Relaxed structures from a DFT study of these cases:
- HfCl4 adsorbed on a full inhibitor layer of butylamine (bound by BuNH2 → C4H10N* + ½ H2; 6.1 per nm²) on bare W(110)
- the reaction HfCl4 → HfCl3* + Cl* at a full inhibitor layer of butylamine (bound by BuNH2 → C4H10N* + ½ H2; 6.1 per nm²) on bare W(110)
- the reaction [C4H9N]H* + HfCl4 → [C4H9N]HfCl3* + HCl at a full inhibitor layer of butylamine (bound by BuNH2 → C4H10N* + ½ H2; 6.1 per nm²) on bare W(110)
- HfCl4 adsorbed on a full inhibitor layer of butylamine (bound by BuNH2 → C4H10N* + ½ H2; 6.1 per nm²), less one molecule per cell, on bare W(110)
- the reaction [C4H9N]H* + HfCl4 → [C4H9N]HfCl3* + HCl at a full inhibitor layer of butylamine (bound by BuNH2 → C4H10N* + ½ H2; 6.1 per nm²), less one molecule per cell, on bare W(110)
- the reaction HfCl4 → HfCl3* + Cl* at a full inhibitor layer of butylamine (bound by BuNH2 → C4H10N* + ½ H2; 6.1 per nm²), less one molecule per cell, on bare W(110)

They can include metastable forms and reference structures, such as a clean host or a free molecule. Learned potentials proposed many of the starting structures, and made any amorphous part.

A slab (C32Cl3H79HfN8W84), relaxed in r2SCAN+rVV10 with the first 42 atoms held:
207
Lattice="12.9382 0 0 -5.9863 11.47 0 0 0 30" pbc="T T F"
W 3.862 0.273 6
W 11.586 0.819 6
W 6.373 1.365 6
W 1.159 1.912 6
W 8.883 2.458 6
W 3.669 3.004 6
W -1.545 3.55 6
W 6.179 4.096 6
W 0.965 4.643 6
W 8.69 5.189 6
W 3.476 5.735 6
W -1.738 6.281 6
W 5.986 6.827 6
W 0.772 7.374 6
W 8.497 7.92 6
W 3.283 8.466 6
W -1.931 9.012 6
W 5.793 9.558 6
W 0.579 10.104 6
W -4.635 10.651 6
W 3.09 11.197 6
W 0 0 8.235
W 7.724 0.546 8.235
W 2.51 1.092 8.235
W 10.235 1.639 8.235
W 5.021 2.185 8.235
W -0.193 2.731 8.235
W 7.531 3.277 8.235
W 2.317 3.823 8.235
W 10.042 4.37 8.235
W 4.828 4.916 8.235
W -0.386 5.462 8.235
W 7.338 6.008 8.235
W 2.124 6.554 8.235
W -3.09 7.101 8.235
W 4.635 7.647 8.235
W -0.579 8.193 8.235
W 7.145 8.739 8.235
W 1.931 9.285 8.235
W -3.283 9.832 8.235
W 4.441 10.378 8.235
W -0.772 10.924 8.235
W -1.541 3.531 10.45
W 3.855 0.274 10.479
W 11.594 0.804 10.466
W 6.375 1.368 10.459
W 1.189 1.935 10.475
W 8.883 2.459 10.472
W 3.665 3.014 10.458
W 6.184 4.107 10.491
W 0.976 4.662 10.461
W 8.682 5.172 10.482
W 3.469 5.74 10.493
W -1.749 6.275 10.469
W 5.993 6.836 10.493
W 0.763 7.39 10.456
W 8.48 7.901 10.492
W 3.291 8.463 10.477
W -1.958 9.003 10.484
W 5.788 9.54 10.451
W 0.563 10.086 10.461
W -4.633 10.646 10.492
W 3.091 11.192 10.478
W -0.372 5.414 12.536
W 0.045 0.019 12.561
W 7.673 0.514 12.579
W 5.049 2.172 12.624
W -0.181 2.709 12.578
W 10.071 4.303 12.644
W 1.857 9.322 12.647
W -0.864 10.838 12.602
W 10.3 1.551 12.676
W 7.606 3.197 12.721
W 4.891 4.873 12.655
W 7.34 6.016 12.717
W 2.1 6.611 12.663
W -3.077 6.968 12.684
W 4.603 7.735 12.666
W -0.63 8.146 12.675
W 7.124 8.716 12.709
W -3.313 9.822 12.678
W 4.458 10.382 12.7
W 2.552 1.14 12.752
W 2.31 3.902 12.786
N 9.147 3.399 14.337
N 3.319 7.087 14.349
N 1.112 10.684 14.271
N 10.382 0.244 14.424
N -1.629 7.191 14.36
N -4.47 8.901 14.389
H 0.178 10.221 14.394
N 6.208 5.446 14.463
H 9.267 2.409 14.583
H -1.436 6.207 14.572
H 3.549 6.171 14.734
H 8.744 7.975 14.722
N 2.04 4.112 14.821
H -0.048 4.222 14.777
H 9.487 0.091 14.871
Cl 6.241 2.295 14.874
H 6.514 4.578 14.893
Hf 3.786 3.202 15.109
H 2.424 8.787 15.137
H 12.356 0.4 15.152
H 5.917 7.388 15.234
H -5.035 10.664 15.343
Cl 2.647 1.124 15.38
C 11.329 0.562 15.509
C 0.791 4.419 15.486
H 8.861 5.085 15.548
C 3.104 8.005 15.483
C -4.338 9.842 15.511
H -3.337 10.28 15.463
C 9.372 4.122 15.61
C 5.901 6.353 15.594
C -1.402 7.898 15.637
H 7.883 0.612 15.662
H 11.277 1.637 15.743
H 10.445 4.34 15.71
H 0.745 5.501 15.684
H -0.347 8.211 15.687
H 4.05 8.503 15.736
H -1.994 8.816 15.657
C 1.487 11.067 15.659
H 4.891 6.152 15.96
H 2.27 10.398 16.026
H 5.42 0.009 16.162
H 7.792 6.614 16.622
H 1.497 7.073 16.583
H 5.378 10.193 16.628
C 0.318 11.031 16.634
H 0.838 2.621 16.671
H -1.132 6.078 16.749
C 2.548 7.341 16.737
H 9.33 2.299 16.754
H 7.836 3.216 16.829
C 8.926 3.32 16.826
C 0.481 3.65 16.774
C 6.799 6.191 16.807
C -1.69 7.018 16.846
C 5.053 11.231 16.77
H -0.612 3.579 16.865
H 3.075 6.397 16.919
H -2.75 6.736 16.859
C -4.503 9.314 16.928
H 0.059 9.99 16.856
H 3.966 11.19 16.917
H 6.931 5.125 17.017
H -3.992 8.352 17.04
H 7.381 9.14 17.159
Cl 4.494 3.708 17.397
H 6.834 1.349 17.687
H -2.828 10.423 17.673
H -4.316 11.307 17.725
H 5.945 7.893 17.817
C 6.629 0.301 17.926
H -0.198 0.382 17.943
H 2.108 4.429 17.95
H 2 9.083 17.892
C -3.892 10.316 17.909
C 11.651 0.356 18.029
C 1.03 4.285 18.043
C 6.156 6.839 18.029
C 2.685 8.231 17.971
H 3.693 8.657 17.989
H 11.334 1.402 18.116
C 9.388 3.941 18.136
H 10.483 3.99 18.147
H 0.596 5.285 18.148
H -0.227 7.916 18.128
H 9.04 4.977 18.186
H 5.185 6.362 18.193
C -1.301 7.696 18.154
H -1.801 8.666 18.22
H 1.567 11.366 18.359
H 4.592 0.681 18.543
C 5.502 0.232 18.947
H 7.986 7.161 19.146
H 1.209 2.473 19.212
H 5.549 10.012 19.217
H -0.707 10.667 19.222
H 9.239 2.138 19.332
C 0.735 3.456 19.284
C 6.998 6.717 19.288
H 1.42 7.094 19.334
C 2.435 7.494 19.281
C 5.252 11.063 19.28
H 7.794 3.147 19.37
C 8.887 3.173 19.35
H -0.34 3.295 19.412
H -1.121 5.9 19.365
H 3.121 6.65 19.387
C -1.626 6.868 19.39
C -4.063 9.95 19.374
H 4.166 11.084 19.406
H -2.698 6.674 19.463
H 7.136 5.668 19.559
H -3.581 8.999 19.61
H -5.118 9.856 19.639
H 5.76 0.773 19.859
H -3.622 10.713 20.021
H 6.529 7.221 20.136
H 2.576 8.155 20.139
H 11.69 0.015 20.18
H 1.111 3.94 20.188
H 9.23 3.627 20.282
H -1.317 7.382 20.302
